Relaxed crystal structures

Ga2MoSe6 (P63/mmc), relaxed in r2SCAN+rVV10:
{"group": "P6_3/mmc", "cell": {"a": 3.489, "c": 39.742}, "sites": [["Ga", "4f", "1/3", "2/3", 0.5961], ["Mo", "2c", "1/3", "2/3", 0.25], ["Se", "4e", 0, 0, 0.2097], ["Se", "4f", "1/3", "2/3", 0.1281], ["Se", "4f", "1/3", "2/3", 0.5378]]}

Ga2MoSe6 (P1), relaxed in r2SCAN+rVV10:
{"group": "P1", "cell": {"a": 6.62, "b": 6.604, "c": 23.675, "alpha": 82.31, "beta": 96.37, "gamma": 119.92}, "sites": [["Mo", "1a", 0.5, 0.3333, 0], ["Mo", "1a", -0.0005, 0.3328, 0.0001], ["Mo", "1a", 0.4997, 0.8331, 0], ["Mo", "1a", -0.0008, 0.8322, 0], ["Se", "1a", 0.3463, -0.0276, 0.0705], ["Se", "1a", 0.8478, -0.0264, 0.0708], ["Se", "1a", 0.3485, 0.4732, 0.0706], ["Se", "1a", 0.8476, 0.4723, 0.071], ["Se", "1a", 0.3186, 0.027, 0.9294], ["Se", "1a", 0.818, 0.0249, 0.9295], ["Se", "1a", 0.3169, 0.5259, 0.9294], ["Se", "1a", 0.8179, 0.5257, 0.9291], ["Se", "1a", 0.5324, 0.0303, 0.2219], ["Se", "1a", -0.1484, 0.6906, 0.2198], ["Se", "1a", 0.1911, 0.3673, 0.2219], ["Ga", "1a", 0.1994, 0.01, 0.2652], ["Ga", "1a", -0.1331, 0.3481, 0.2701], ["Ga", "1a", 0.5366, 0.6751, 0.2706], ["Se", "1a", 0.2508, -0.0303, 0.3631], ["Se", "1a", 0.9351, 0.35, 0.369], ["Se", "1a", 0.5508, 0.64, 0.3702], ["Ga", "1a", -0.0835, -0.0196, 0.3836], ["Se", "1a", -0.029, -0.0574, 0.493], ["Se", "1a", 0.3474, 0.3258, 0.5074], ["Se", "1a", 0.6246, 0.2771, 0.464], ["Se", "1a", 0.6949, -0.0078, 0.5363], ["Ga", "1a", 0.4034, 0.2915, 0.6167], ["Se", "1a", 1.0697, 0.3034, 0.6371], ["Se", "1a", 0.3879, 0.9237, 0.633], ["Se", "1a", 0.7701, 0.6329, 0.6288], ["Ga", "1a", 0.1216, 0.266, 0.735], ["Ga", "1a", 0.4549, 0.9284, 0.7319], ["Ga", "1a", 0.7849, 0.602, 0.7284], ["Se", "1a", 0.7918, 0.2507, 0.7786], ["Se", "1a", 0.4718, 0.5836, 0.7803], ["Se", "1a", 0.1257, 0.9067, 0.7787]]}

Ga2MoSe6 (P1), relaxed in r2SCAN+rVV10:
{"group": "P1", "cell": {"a": 5.771, "b": 6.598, "c": 23.582, "alpha": 85.63, "beta": 85.9, "gamma": 89.97}, "sites": [["Mo", "1a", 0.767, 0.25, 0], ["Mo", "1a", 0.7691, 0.7508, 0.0005], ["Mo", "1a", 0.2681, -0.0004, 0.0001], ["Mo", "1a", 0.268, 0.5013, 0], ["Se", "1a", 0.0795, 0.2322, 0.0697], ["Se", "1a", 0.0812, 0.7307, 0.0711], ["Se", "1a", 0.5799, -0.0189, 0.0709], ["Se", "1a", 0.5803, 0.4812, 0.0709], ["Se", "1a", 0.1212, 0.2693, 0.9294], ["Se", "1a", 0.121, 0.77, 0.9293], ["Se", "1a", 0.6212, 0.0187, 0.9295], ["Se", "1a", 0.622, 0.5208, 0.9303], ["Ga", "1a", -0.1313, 0.2765, 0.3808], ["Se", "1a", 0.2814, 0.2047, 0.3821], ["Ga", "1a", 0.3435, 0.8368, 0.3863], ["Se", "1a", 0.7676, 0.9128, 0.3848], ["Se", "1a", 0.8307, 0.4803, 0.4612], ["Se", "1a", 0.215, 0.6064, 0.4669], ["Ga", "1a", -0.1044, 0.8013, 0.2906], ["Se", "1a", 0.3073, 0.7264, 0.2919], ["Ga", "1a", 0.3721, 0.3601, 0.287], ["Se", "1a", 0.796, 0.4395, 0.286], ["Se", "1a", 0.9112, 1.0471, 0.21], ["Se", "1a", 0.2981, 0.1772, 0.2061], ["Ga", "1a", -0.0537, 0.7322, 0.6139], ["Se", "1a", 0.3697, 0.6561, 0.6156], ["Ga", "1a", 0.4682, 0.2934, 0.621], ["Se", "1a", 0.8826, 0.3627, 0.6192], ["Se", "1a", 0.4708, 0.089, 0.5411], ["Se", "1a", 0.8551, 0.9539, 0.5328], ["Ga", "1a", -0.0814, 0.2082, 0.7142], ["Se", "1a", 0.3417, 0.1284, 0.7156], ["Ga", "1a", 0.4454, 0.768, 0.7096], ["Se", "1a", 0.8575, 0.8417, 0.7085], ["Se", "1a", 0.4112, 0.521, 0.7898], ["Se", "1a", 0.7953, 0.3909, 0.7953]]}

Ga2MoSe6 (P1), relaxed in r2SCAN+rVV10:
{"group": "P1", "cell": {"a": 6.624, "b": 6.625, "c": 46.267, "alpha": 92.5, "beta": 88.98, "gamma": 119.92}, "sites": [["Mo", "1a", 0.5, 0.3333, 0], ["Mo", "1a", -0.0008, 0.3334, 0], ["Mo", "1a", 0.4985, 0.8327, 0], ["Mo", "1a", -0.0003, 0.8345, 0], ["Se", "1a", 0.334, 0.0117, 0.0358], ["Se", "1a", 0.8332, 0.0116, 0.0358], ["Se", "1a", 0.3339, 0.5111, 0.0358], ["Se", "1a", 0.8346, 0.5125, 0.0358], ["Se", "1a", 0.3316, -0.0113, 0.9641], ["Se", "1a", 0.8298, -0.0114, 0.9642], ["Se", "1a", 0.3312, 0.4871, 0.9643], ["Se", "1a", 0.8328, 0.4904, 0.9643], ["Mo", "1a", 0.3371, 0.0459, 0.1415], ["Mo", "1a", 0.8377, 0.0455, 0.1415], ["Mo", "1a", 0.3388, 0.5463, 0.1415], ["Mo", "1a", 0.8378, 0.5449, 0.1415], ["Se", "1a", 0.5034, 0.3675, 0.1057], ["Se", "1a", 0.0039, 0.3674, 0.1057], ["Se", "1a", 0.5031, 0.868, 0.1057], ["Se", "1a", 0.0027, 0.8668, 0.1057], ["Se", "1a", 0.506, 0.3906, 0.1774], ["Se", "1a", 0.0074, 0.3903, 0.1772], ["Se", "1a", 0.5056, 0.8919, 0.1772], ["Se", "1a", 0.0043, 0.889, 0.1773], ["Se", "1a", 0.5304, -0.2404, 0.2536], ["Se", "1a", -0.1389, 0.43, 0.2538], ["Se", "1a", 0.1983, 0.0967, 0.2535], ["Ga", "1a", 0.2007, -0.2297, 0.2775], ["Ga", "1a", -0.1359, 0.1051, 0.2774], ["Ga", "1a", 0.527, 0.4335, 0.2782], ["Se", "1a", 0.2196, -0.2129, 0.3276], ["Se", "1a", -0.1337, 0.1374, 0.3275], ["Se", "1a", 0.5148, 0.4345, 0.3283], ["Ga", "1a", -0.1327, -0.2122, 0.3334], ["Se", "1a", -0.1315, -0.1953, 0.3935], ["Se", "1a", 0.1929, 0.4719, 0.3907], ["Se", "1a", 0.5376, 0.1448, 0.3912], ["Ga", "1a", 0.5233, -0.1875, 0.4147], ["Ga", "1a", -0.1324, 0.4678, 0.4175], ["Ga", "1a", 0.2101, 0.1606, 0.4151], ["Se", "1a", 0.5601, -0.1679, 0.4644], ["Se", "1a", 0.8539, 0.5147, 0.468], ["Se", "1a", 0.2423, 0.2138, 0.4651], ["Ga", "1a", 0.224, -0.1416, 0.4742], ["Se", "1a", 0.2556, -0.1181, 0.5297], ["Se", "1a", 0.6396, 0.2459, 0.5417], ["Se", "1a", 0.9208, 0.2365, 0.5128], ["Se", "1a", 0.0089, 0.0093, 0.5482], ["Se", "1a", 0.3033, 0.8574, 0.6118], ["Se", "1a", 0.9193, 0.4935, 0.5998], ["Se", "1a", 0.638, 0.503, 0.6287], ["Se", "1a", 0.55, 0.7302, 0.5933], ["Ga", "1a", 0.3348, 0.8809, 0.6672], ["Se", "1a", 0.9987, 0.907, 0.6771], ["Se", "1a", 0.7049, 0.2246, 0.6735], ["Se", "1a", 0.3166, 0.5256, 0.6764], ["Ga", "1a", 1.0358, 0.9269, 0.7268], ["Ga", "1a", 0.6915, 0.2715, 0.724], ["Ga", "1a", 0.349, 0.5788, 0.7263], ["Se", "1a", 0.6908, 0.9348, 0.748], ["Se", "1a", 0.366, 0.2676, 0.7508], ["Se", "1a", 1.0213, 0.5942, 0.7503], ["Ga", "1a", 0.6909, 0.9512, 0.8081], ["Se", "1a", 0.3381, 0.9515, 0.8133], ["Se", "1a", 0.692, 0.6015, 0.8139], ["Se", "1a", 0.043, 0.3043, 0.8139], ["Ga", "1a", 0.3544, 0.9671, 0.8634], ["Ga", "1a", 0.692, 0.6326, 0.864], ["Ga", "1a", 1.0282, 0.3036, 0.864], ["Se", "1a", 1.027, 0.9756, 0.888], ["Se", "1a", 0.6902, 0.3056, 0.8876], ["Se", "1a", 0.3598, 0.645, 0.8878]]}

Ga2MoSe6 (P21/c), relaxed in r2SCAN+rVV10:
{"group": "P2_1/c", "cell": {"a": 6.622, "b": 48.209, "c": 6.652, "beta": 120.06}, "sites": [["Ga", "4e", 0.0848, 0.0866, 0.3996], ["Ga", "4e", 0.2166, 0.5877, 0.7101], ["Ga", "4e", 0.2974, 0.6298, 0.1027], ["Ga", "4e", 0.3975, 0.1301, 0.7839], ["Mo", "4e", 0.2394, 0.2499, 0.2574], ["Mo", "4e", 0.2615, 0.7496, 0.2432], ["Se", "4e", 0.0275, 0.0117, 0.6777], ["Se", "4e", 0.0686, 0.1385, 0.3968], ["Se", "4e", 0.0704, 0.2159, 0.9226], ["Se", "4e", 0.0737, 0.2156, 0.4251], ["Se", "4e", 0.095, 0.064, 0.0938], ["Se", "4e", 0.2379, 0.6396, 0.7177], ["Se", "4e", 0.2796, 0.5781, 0.096], ["Se", "4e", 0.3235, 0.5129, 0.4665], ["Se", "4e", 0.382, 0.1515, 0.0903], ["Se", "4e", 0.4148, 0.0786, 0.7857], ["Se", "4e", 0.4266, 0.7156, 0.0732], ["Se", "4e", 0.427, 0.7157, 0.5785]]}
